Relaxed surfaces of Ba6MgNi2W3O18 (I4/mmm)

Miller indices refer to the conventional cell with roughly a = 5.7 Å, c = 24.2 Å. A slab's termination, or an adsorbate's site, needn't be the most stable one. Unless it was free, the lattice is the bulk crystal's, which may come from another functional.

A (001) slab with OH added as an adsorbate (12 Ba, 1 H, 2 Mg, 4 Ni, 37 O and 6 W atoms, net moment 1 μB), relaxed in r2SCAN with the first 16 atoms held:
62
Lattice="5.7167 0 0 0 11.4333 0 0 0 27.9239" pbc="T T F"
O 2.852 2.862 6.73
O 2.852 8.579 6.73
Ba 5.711 2.862 6.868
Ba 5.711 8.578 6.868
O 1.425 1.508 8.622
O 4.281 1.51 8.622
W 2.852 2.86 8.563
O 1.422 4.212 8.623
O 4.279 4.213 8.623
O 1.425 7.225 8.622
O 4.282 7.226 8.623
W 2.853 8.577 8.563
O 1.423 9.929 8.622
O 4.28 9.93 8.623
Ni 5.712 0.002 8.841
Ni 5.712 5.718 8.841
O 2.85 2.868 10.542
O 2.85 8.571 10.542
Ba 2.852 0.002 10.586
Ba 2.853 5.719 10.602
Ba 5.705 2.864 10.7
Ba 5.715 8.573 10.7
O 5.712 0.003 10.776
O 5.715 5.719 10.805
W 5.709 0.001 12.697
O 1.345 1.363 12.685
O 4.337 1.353 12.696
Mg 2.834 2.859 12.709
O 1.345 4.36 12.722
O 4.345 4.364 12.723
W 5.71 5.72 12.731
O 1.358 7.073 12.735
O 4.358 7.08 12.711
Mg 2.87 8.58 12.711
O 1.364 10.084 12.702
O 4.356 10.075 12.68
O 5.705 0.003 14.629
Ba 5.68 2.857 14.711
O 5.691 5.72 14.688
Ba 0.015 8.577 14.721
Ba 2.848 0.002 14.766
O 2.777 2.804 14.844
Ba 2.865 5.723 14.833
O 2.948 8.637 14.845
Ni 5.702 0.002 16.588
O 1.276 4.243 16.607
Ni 0.018 5.715 16.635
O 4.155 4.171 16.709
O 4.461 7.194 16.671
O 1.574 7.257 16.672
O 1.325 1.517 16.787
O 4.158 1.485 16.834
W 2.814 2.809 16.821
W 2.875 8.638 16.824
O 1.524 9.948 16.82
O 4.363 9.928 16.795
O 0.252 5.717 18.541
H 1.221 5.666 18.523
O 2.67 2.986 18.636
Ba 5.655 3.047 18.596
Ba 5.7 8.375 18.609
O 2.99 8.47 18.64

A (001) slab with O added as an adsorbate (12 Ba, 2 Mg, 4 Ni, 37 O and 6 W atoms), relaxed in r2SCAN with the first 16 atoms held:
61
Lattice="5.7167 0 0 0 11.4333 0 0 0 27.9239" pbc="T T F"
O 2.852 2.862 6.73
O 2.852 8.579 6.73
Ba 5.711 2.862 6.868
Ba 5.711 8.578 6.868
O 1.425 1.508 8.622
O 4.281 1.51 8.622
W 2.852 2.86 8.563
O 1.422 4.212 8.623
O 4.279 4.213 8.623
O 1.425 7.225 8.622
O 4.282 7.226 8.623
W 2.853 8.577 8.563
O 1.423 9.929 8.622
O 4.28 9.93 8.623
Ni 5.712 0.002 8.841
Ni 5.712 5.718 8.841
O 2.852 2.85 10.542
O 2.851 8.589 10.541
Ba 2.853 0.002 10.603
Ba 2.853 5.719 10.587
Ba 5.714 2.858 10.7
Ba 5.707 8.581 10.7
O 5.711 0.003 10.808
O 5.711 5.719 10.772
W 5.711 0.003 12.733
O 1.358 1.355 12.735
O 4.359 1.361 12.722
Mg 2.868 2.862 12.714
O 1.364 4.367 12.692
O 4.356 4.36 12.676
W 5.711 5.719 12.693
O 1.349 7.078 12.676
O 4.341 7.072 12.692
Mg 2.837 8.576 12.714
O 1.346 10.078 12.722
O 4.347 10.084 12.735
O 5.711 5.719 14.624
O 5.71 0.003 14.705
Ba 0.016 2.869 14.713
Ba 5.688 8.57 14.713
Ba 2.852 0.003 14.849
O 2.928 2.927 14.838
Ba 2.852 5.719 14.758
O 2.777 8.512 14.838
Ni 5.71 0.002 16.649
O 4.43 1.498 16.625
Ni 5.711 5.719 16.584
O 1.275 9.94 16.625
O 1.546 1.56 16.674
O 4.159 9.879 16.674
W 2.874 2.932 16.823
O 1.52 4.244 16.818
O 4.359 4.213 16.784
O 1.346 7.225 16.783
O 4.185 7.195 16.818
W 2.831 8.507 16.822
O 5.711 0.002 18.395
Ba 0.003 2.648 18.598
O 2.993 2.766 18.634
O 2.712 8.673 18.634
Ba 5.701 8.791 18.598

A (001) slab with O2H added as an adsorbate (12 Ba, 1 H, 2 Mg, 4 Ni, 38 O and 6 W atoms, net moment 1 μB), relaxed in r2SCAN with the first 16 atoms held:
63
Lattice="5.7167 0 0 0 11.4333 0 0 0 27.9239" pbc="T T F"
O 2.852 2.862 6.73
O 2.852 8.579 6.73
Ba 5.711 2.862 6.868
Ba 5.711 8.578 6.868
O 1.425 1.508 8.622
O 4.281 1.51 8.622
W 2.852 2.86 8.563
O 1.422 4.212 8.623
O 4.279 4.213 8.623
O 1.425 7.225 8.622
O 4.282 7.226 8.623
W 2.853 8.577 8.563
O 1.423 9.929 8.622
O 4.28 9.93 8.623
Ni 5.712 0.002 8.841
Ni 5.712 5.718 8.841
O 2.85 2.865 10.541
O 2.85 8.575 10.541
Ba 2.852 0.002 10.592
Ba 2.853 5.719 10.599
Ba 5.709 2.862 10.702
Ba 5.709 8.577 10.702
O 5.713 0.003 10.78
O 5.712 5.72 10.789
W 5.706 0.003 12.707
O 1.352 1.361 12.703
O 4.345 1.36 12.693
Mg 2.85 2.861 12.709
O 1.351 4.361 12.714
O 4.351 4.361 12.711
W 5.71 5.72 12.716
O 1.35 7.078 12.714
O 4.35 7.077 12.711
Mg 2.849 8.578 12.709
O 1.352 10.079 12.702
O 4.345 10.079 12.694
O 5.698 0.003 14.634
Ba 5.7 2.865 14.733
O 5.707 5.72 14.657
Ba 5.699 8.574 14.732
Ba 2.845 0.003 14.785
O 2.865 2.826 14.847
Ba 2.851 5.719 14.826
O 2.861 8.613 14.847
Ni 5.698 0.003 16.596
Ni 0.009 5.72 16.643
O 1.42 4.191 16.682
O 4.259 4.229 16.73
O 1.422 7.241 16.683
O 4.261 7.217 16.729
O 1.425 1.495 16.786
O 4.267 1.511 16.805
W 2.831 2.803 16.839
W 2.83 8.636 16.839
O 1.423 9.943 16.788
O 4.264 9.93 16.806
H 3.882 5.714 18.464
O 0.081 5.719 18.624
O 2.817 2.934 18.654
Ba 5.692 3.076 18.651
Ba 5.689 8.361 18.652
O 2.814 8.503 18.654
O 4.478 5.716 19.243

A (001) slab with O2H added as an adsorbate (12 Ba, 1 H, 2 Mg, 4 Ni, 38 O and 6 W atoms, net moment 1 μB), relaxed in r2SCAN with the first 16 atoms held:
63
Lattice="5.7167 0 0 0 11.4333 0 0 0 27.9239" pbc="T T F"
O 2.852 2.862 6.73
O 2.852 8.579 6.73
Ba 5.711 2.862 6.868
Ba 5.711 8.578 6.868
O 1.425 1.508 8.622
O 4.281 1.51 8.622
W 2.852 2.86 8.563
O 1.422 4.212 8.623
O 4.279 4.213 8.623
O 1.425 7.225 8.622
O 4.282 7.226 8.623
W 2.853 8.577 8.563
O 1.423 9.929 8.622
O 4.28 9.93 8.623
Ni 5.712 0.002 8.841
Ni 5.712 5.718 8.841
O 2.853 2.87 10.542
O 2.853 8.571 10.541
Ba 2.855 0.002 10.586
Ba 2.85 5.72 10.602
Ba 5.715 2.862 10.702
Ba 5.707 8.576 10.7
O 5.706 5.723 10.805
O 5.709 11.428 10.775
O 1.365 1.355 12.689
O 4.359 1.354 12.679
Mg 2.87 2.863 12.715
O 1.356 4.373 12.728
O 4.358 4.362 12.716
W 5.705 5.723 12.727
O 1.341 7.085 12.717
O 4.341 7.077 12.731
Mg 2.838 8.577 12.711
O 1.359 10.077 12.679
O 4.35 10.073 12.712
W 0.001 11.432 12.698
O 0.009 -0.001 14.627
Ba 2.866 0.032 14.75
Ba 0.024 2.861 14.722
O 5.705 5.732 14.691
Ba 5.708 8.574 14.729
O 2.928 2.796 14.827
Ba 2.837 5.72 14.847
O 2.746 8.624 14.859
Ni 0.03 0.041 16.585
O 4.387 4.255 16.627
Ni 5.661 5.718 16.613
O 1.53 4.151 16.69
O 4.174 7.299 16.67
O 1.548 1.472 16.812
O 4.391 1.527 16.772
W 2.898 2.808 16.822
O 1.297 7.082 16.764
W 2.863 8.692 16.821
O 1.34 9.906 16.793
O 4.186 9.99 16.816
H 1.69 6.158 18.327
O 5.554 5.737 18.504
O 3.01 2.936 18.631
Ba 0.047 3.107 18.629
Ba 5.698 8.38 18.649
O 2.734 8.481 18.629
O 1.17 5.809 19.103

A (001) slab (12 Ba, 2 Mg, 4 Ni, 36 O and 6 W atoms), relaxed in r2SCAN with the first 16 atoms held:
60
Lattice="5.7167 0 0 0 11.4333 0 0 0 27.9239" pbc="T T F"
O 2.852 2.862 6.73
O 2.852 8.579 6.73
Ba 5.711 2.862 6.868
Ba 5.711 8.578 6.868
O 1.425 1.508 8.622
O 4.281 1.51 8.622
W 2.852 2.86 8.563
O 1.422 4.212 8.623
O 4.279 4.213 8.623
O 1.425 7.225 8.622
O 4.282 7.226 8.623
W 2.853 8.577 8.563
O 1.423 9.929 8.622
O 4.28 9.93 8.623
Ni 5.712 0.002 8.841
Ni 5.712 5.718 8.841
O 2.852 2.861 10.542
O 2.852 8.578 10.542
Ba 2.853 0.002 10.595
Ba 2.853 5.719 10.596
Ba 5.71 2.862 10.699
Ba 5.711 8.577 10.699
O 5.711 0.003 10.787
O 5.711 5.719 10.787
W 5.711 0.003 12.712
O 1.355 1.362 12.712
O 4.349 1.361 12.712
Mg 2.852 2.862 12.713
O 1.356 4.36 12.713
O 4.349 4.359 12.713
W 5.711 5.719 12.713
O 1.355 7.079 12.713
O 4.348 7.078 12.712
Mg 2.853 8.578 12.712
O 1.356 10.077 12.713
O 4.349 10.076 12.712
O 5.709 0.002 14.638
O 5.709 5.719 14.638
Ba 5.711 2.861 14.725
Ba 5.714 8.579 14.725
Ba 2.854 0.004 14.828
Ba 2.854 5.721 14.831
O 2.851 2.859 14.882
O 2.852 8.577 14.882
Ni 5.713 0.004 16.584
Ni 5.712 5.72 16.584
O 1.424 1.508 16.802
O 4.281 1.51 16.803
O 1.423 4.212 16.8
O 4.279 4.213 16.801
O 1.426 7.225 16.803
O 4.283 7.227 16.802
O 1.424 9.929 16.802
O 4.28 9.93 16.801
W 2.853 2.861 16.861
W 2.854 8.579 16.862
Ba 5.712 2.863 18.555
Ba 5.713 8.578 18.555
O 2.85 2.862 18.694
O 2.852 8.578 18.694
